Relaxed structures: P41212 SiO2(101) on R-3 MgTiO3(01-12)

2 cells of SiO2(101) on 3 of MgTiO3(01-12), with [010] along [2-1-10]; the film is strained by +1.8% and −3.4% in the plane and −0.8% along its normal. The learned potential PET-MAD placed the film on the substrate, for up to three pairs of terminations. DFT then relaxed up to 6 Å on each side of the interface, with the rest of the substrate held and the rest of the film rigid, and the same atoms of each slab alone.

The interface (30 Mg, 170 O, 40 Si and 30 Ti atoms), relaxed in r2SCAN+rVV10:
270
Lattice="5.0446 0 0 0 16.3374 0 0 0 51.2" pbc="T T F"
O 4.338 3.89 6.811
O 4.338 9.336 6.811
O 4.338 14.782 6.811
O 3.439 1.094 6.936
O 3.439 6.54 6.936
O 3.439 11.986 6.936
Mg 2.654 2.95 7.242
Mg 2.654 8.396 7.242
Mg 2.654 13.842 7.242
Ti 4.856 0.079 7.336
Ti 4.856 5.525 7.336
Ti 4.856 10.971 7.336
O 1.063 1.642 7.807
O 1.063 7.088 7.807
O 1.063 12.533 7.807
O 1.584 4.521 7.959
O 1.584 9.967 7.959
O 1.584 15.413 7.959
Ti 2.415 0.558 8.69
Mg 0.066 3.153 8.701
Ti 2.415 6.004 8.69
Mg 0.066 8.599 8.701
Ti 2.415 11.45 8.69
Mg 0.066 14.045 8.701
O 4.203 5.251 9.059
O 4.203 10.697 9.059
O 4.203 16.143 9.059
O 3.238 2.476 9.181
O 3.238 7.921 9.181
O 3.238 13.367 9.181
O 1.809 0.663 10.444
O 1.809 6.109 10.444
O 1.809 11.555 10.444
O 0.849 3.347 10.581
O 0.849 8.793 10.581
O 0.849 14.239 10.581
Ti 2.535 2.595 10.877
Mg 5.041 5.286 10.897
Ti 2.535 8.041 10.877
Mg 5.041 10.732 10.897
Ti 2.535 13.487 10.877
Mg 5.041 16.178 10.897
O 3.511 3.998 11.617
O 3.511 9.444 11.617
O 3.511 14.89 11.617
O 4.061 1.432 11.703
O 4.061 6.878 11.703
O 4.061 12.324 11.703
Mg 2.522 0.131 12.428
Ti 0 2.844 12.434
Mg 2.522 5.576 12.428
Ti 0 8.29 12.434
Mg 2.522 11.022 12.428
Ti 0 13.736 12.434
O 1.681 2.078 12.723
O 1.681 7.523 12.723
O 1.681 12.969 12.723
O 0.697 4.775 12.838
O 0.697 10.221 12.838
O 0.697 15.667 12.838
O 4.348 2.989 14.163
O 4.348 8.435 14.163
O 4.348 13.881 14.163
O 3.364 0.241 14.278
O 3.364 5.687 14.278
O 3.364 11.133 14.278
Mg 2.522 2.188 14.572
Ti 0 4.92 14.566
Mg 2.522 7.634 14.572
Ti 0 10.366 14.566
Mg 2.522 13.08 14.572
Ti 0 15.812 14.566
O 0.984 0.886 15.297
O 0.984 6.332 15.297
O 0.984 11.778 15.297
O 1.538 3.769 15.395
O 1.538 9.215 15.395
O 1.538 14.66 15.395
Mg 0 2.467 16.119
Ti 2.522 5.181 16.125
Mg 0 7.913 16.119
Ti 2.522 10.626 16.125
Mg 0 13.359 16.119
Ti 2.522 16.072 16.125
O 4.203 4.414 16.414
O 4.203 9.86 16.414
O 4.203 15.306 16.414
O 3.219 1.666 16.529
O 3.219 7.112 16.529
O 3.219 12.558 16.529
O 1.826 5.325 17.854
O 1.826 10.771 17.854
O 1.826 16.217 17.854
O 0.842 2.578 17.969
O 0.842 8.023 17.969
O 0.842 13.469 17.969
Ti 2.522 1.811 18.258
Mg 0 4.525 18.264
Ti 2.522 7.257 18.258
Mg 0 9.97 18.264
Ti 2.522 12.703 18.258
Mg 0 15.416 18.264
O 3.499 3.211 19.006
O 3.502 8.66 18.974
O 3.525 14.106 18.991
O 4.07 0.654 19.107
O 4.053 6.096 19.076
O 4.054 11.545 19.091
Ti 0.008 2.089 19.842
Mg 2.533 4.822 19.837
Ti 5.031 7.508 19.821
Mg 2.493 10.211 19.807
Ti 5.022 12.921 19.805
Mg 2.572 15.721 19.798
O 1.688 1.296 20.134
O 1.673 6.74 20.09
O 1.67 12.22 20.101
O 0.681 9.415 20.212
O 0.752 14.924 20.205
O 0.696 4.006 20.263
O 4.368 2.208 21.532
O 4.352 7.564 21.526
O 4.313 13.182 21.542
O 3.344 10.227 21.588
O 3.382 4.982 21.741
O 3.347 15.667 21.724
Mg 2.479 6.938 21.905
Ti 0.127 14.971 21.873
Mg 2.538 1.55 21.959
Ti 0.032 4.179 22.02
Ti 0.055 9.546 21.989
Mg 2.44 12.379 22.002
O 0.93 11.014 22.584
O 0.911 0.114 22.834
O 1.527 3.016 22.797
O 1.04 5.595 22.756
O 1.495 8.42 22.83
O 1.382 13.959 22.812
Ti 2.665 9.984 23.389
Ti 2.552 15.575 23.425
Ti 2.571 4.424 23.541
Mg 0.031 7.206 23.533
Mg 4.969 12.531 23.604
Mg 5.027 1.742 23.662
O 4.144 3.567 23.721
O 4.122 9 23.705
O 3.223 11.646 23.7
O 3.258 0.803 23.819
O 3.475 6.212 24.363
O 3.768 14.422 24.434
O 1.622 4.234 25.138
O 0.946 12.388 25.16
O 1.069 1.568 25.639
O 1.31 9.694 25.646
Si 3.737 6.574 25.923
O 0.137 7.382 25.91
Si 3.616 14.792 26.015
Si 1.482 11.294 26.13
O 2.115 15.49 26.099
Si 1.675 3.026 26.164
O 3.085 11.225 26.416
O 4.613 15.981 26.436
O 3.231 2.739 26.527
Si 1.028 0.236 26.644
O 2.64 7.561 26.567
Si 1.247 8.371 26.613
O 3.89 5.294 26.901
O 3.846 13.612 27.079
O 0.679 3.427 27.384
Si 4.15 3.779 27.378
Si 4.073 12.026 27.389
O 0.557 11.504 27.472
O 1.196 0.718 28.184
O 0.985 8.814 28.162
O 3.59 3.503 28.847
O 3.497 11.653 28.838
O 0.852 6.87 29.75
Si 1.192 8.444 29.746
O 0.834 15.051 29.741
Si 1.207 0.276 29.761
O 2.729 0.475 30.258
Si 3.169 4.007 30.285
O 2.729 8.644 30.258
Si 3.169 12.175 30.285
O 1.627 4.47 30.364
O 1.627 12.638 30.364
O 4.15 5.213 30.714
O 4.15 13.381 30.714
O 0.207 1.039 30.821
Si 0.647 5.676 30.794
O 0.207 9.208 30.821
Si 0.647 13.844 30.794
Si 3.719 1.23 31.286
O 3.372 2.801 31.33
Si 3.719 9.399 31.286
O 3.372 10.97 31.33
O 0.994 6.218 32.279
O 0.994 14.386 32.279
O 3.52 0.663 32.784
O 3.52 8.832 32.784
O 0.852 4.079 33.732
O 0.852 12.248 33.732
Si 1.197 5.65 33.776
Si 1.197 13.819 33.776
O 2.729 5.842 34.24
O 2.729 14.011 34.24
Si 3.169 1.205 34.268
O 1.627 1.667 34.346
Si 3.169 9.373 34.268
O 1.627 9.836 34.346
O 4.15 2.411 34.697
O 4.15 10.579 34.697
Si 0.647 2.873 34.776
O 0.207 6.406 34.803
Si 0.647 11.042 34.776
O 0.207 14.575 34.803
O 3.372 -0.001 35.312
Si 3.719 6.597 35.268
O 3.372 8.167 35.312
Si 3.719 14.766 35.268
O 0.994 3.416 36.261
O 0.994 11.584 36.261
O 3.52 6.029 36.766
O 3.52 14.198 36.766
O 0.852 1.277 37.714
O 0.852 9.446 37.714
Si 1.197 2.848 37.759
Si 1.197 11.017 37.759
O 2.729 3.04 38.223
Si 3.169 6.571 38.25
O 2.729 11.208 38.223
Si 3.169 14.74 38.25
O 1.627 7.034 38.328
O 1.627 15.203 38.328
O 4.15 7.777 38.679
O 4.15 15.946 38.679
Si 0.647 0.071 38.758
O 0.207 3.604 38.786
Si 0.647 8.24 38.758
O 0.207 11.773 38.786
Si 3.715 3.79 39.254
O 3.377 5.368 39.318
Si 3.715 11.959 39.254
O 3.377 13.537 39.318
O 1.032 0.608 40.213
O 1.032 8.777 40.213
O 3.532 3.245 40.774
O 3.532 11.413 40.774
Si 1.484 0.238 41.712
Si 1.484 8.407 41.712
O 1.23 6.745 41.823
O 1.23 14.914 41.823
O 3.041 0.504 41.888
O 3.041 8.673 41.888
Si 3.387 3.638 42.329
Si 3.387 11.806 42.329
Si 0.815 5.373 42.388
Si 0.815 13.542 42.388
O 1.873 4.244 42.59
O 4.36 4.967 42.559
O 1.873 12.413 42.59
O 4.36 13.136 42.559
O 0.501 0.959 42.718
O 0.501 9.128 42.718
Si 3.972 0.852 43.248
Si 3.972 9.021 43.248
O 3.654 2.507 43.387
O 3.654 10.676 43.387
O 3.723 8.038 44.401
O 3.723 16.207 44.401

The strained slab of P41212 SiO2(101) alone (80 O and 40 Si atoms), relaxed in r2SCAN+rVV10:
120
Lattice="5.0446 0 0 0 16.3374 0 0 0 33.6" pbc="T T F"
O 0.873 12.09 6.983
O 2.567 5.004 7.881
O 1.545 2.056 8.148
O 1.027 9.495 8.065
Si 1.287 11.161 8.132
O 4.459 7.383 8.46
O 0.258 15.981 8.471
Si 2.195 3.554 8.598
O 2.883 11.274 8.637
Si 3.248 6.32 8.774
O 3.714 3.035 8.922
Si 4.008 15.165 8.852
O 2.767 16.122 8.889
Si 1.41 0.692 9.021
Si 0.732 8.254 9.02
O 1.949 7.172 9.093
O 3.891 13.704 9.318
O 0.421 11.555 9.529
Si 3.938 11.976 9.575
O 1.079 3.916 9.761
Si 4.52 3.953 10.003
O 3.925 5.457 9.992
O 1.09 0.913 10.593
O 0.709 8.823 10.574
O 3.47 11.779 11.112
O 3.896 3.32 11.346
Si 1.199 0.298 12.12
O 0.902 6.851 12.099
Si 1.167 8.44 12.081
O 0.827 15.066 12.054
O 2.728 0.472 12.594
Si 3.168 4.004 12.622
O 2.728 8.641 12.594
Si 3.168 12.172 12.622
O 1.626 4.466 12.7
O 1.626 12.635 12.7
O 4.149 5.21 13.051
Si 0.646 5.673 13.13
O 4.149 13.378 13.051
Si 0.646 13.841 13.13
O 0.206 1.036 13.157
O 0.206 9.205 13.157
Si 3.718 1.227 13.622
Si 3.718 9.396 13.622
O 3.371 2.798 13.666
O 3.371 10.967 13.666
O 0.993 6.215 14.615
O 0.993 14.383 14.615
O 3.519 0.66 15.12
O 3.519 8.829 15.12
O 0.851 4.076 16.068
Si 1.195 5.647 16.113
O 0.851 12.245 16.068
Si 1.195 13.816 16.113
Si 3.168 1.202 16.604
O 2.728 5.839 16.576
Si 3.168 9.37 16.604
O 2.728 14.008 16.576
O 1.626 1.664 16.682
O 1.626 9.833 16.682
O 4.149 2.408 17.033
O 4.149 10.576 17.033
Si 0.646 2.87 17.112
O 0.206 6.403 17.14
Si 0.646 11.039 17.112
O 0.206 14.572 17.14
Si 3.718 6.594 17.605
O 3.371 8.164 17.648
Si 3.718 14.763 17.605
O 3.371 16.333 17.648
O 0.993 3.413 18.597
O 0.993 11.581 18.597
O 3.519 6.026 19.102
O 3.519 14.195 19.102
O 0.851 1.274 20.05
Si 1.195 2.845 20.095
O 0.851 9.443 20.05
Si 1.195 11.014 20.095
O 2.728 3.037 20.559
Si 3.168 6.568 20.586
O 2.728 11.205 20.559
Si 3.168 14.737 20.586
O 1.626 7.031 20.664
O 1.626 15.2 20.664
O 4.149 7.774 21.015
O 4.149 15.943 21.015
Si 0.646 0.068 21.095
O 0.206 3.601 21.122
Si 0.646 8.237 21.095
O 0.206 11.77 21.122
Si 3.714 3.787 21.59
Si 3.714 11.956 21.59
O 3.375 5.365 21.654
O 3.375 13.534 21.654
O 1.031 0.605 22.549
O 1.031 8.774 22.549
O 3.53 3.242 23.11
O 3.53 11.41 23.11
Si 1.483 0.235 24.048
Si 1.483 8.404 24.048
O 3.04 0.501 24.224
O 1.229 6.742 24.159
O 3.04 8.67 24.224
O 1.229 14.911 24.159
Si 3.386 3.635 24.666
Si 0.814 5.37 24.724
Si 3.386 11.803 24.666
Si 0.814 13.539 24.724
O 1.872 4.241 24.926
O 4.359 4.964 24.895
O 1.872 12.41 24.926
O 4.359 13.133 24.895
O 0.5 0.956 25.054
O 0.5 9.125 25.054
Si 3.971 0.849 25.585
Si 3.971 9.018 25.585
O 3.653 2.504 25.723
O 3.653 10.673 25.723
O 3.721 8.035 26.737
O 3.721 16.204 26.737
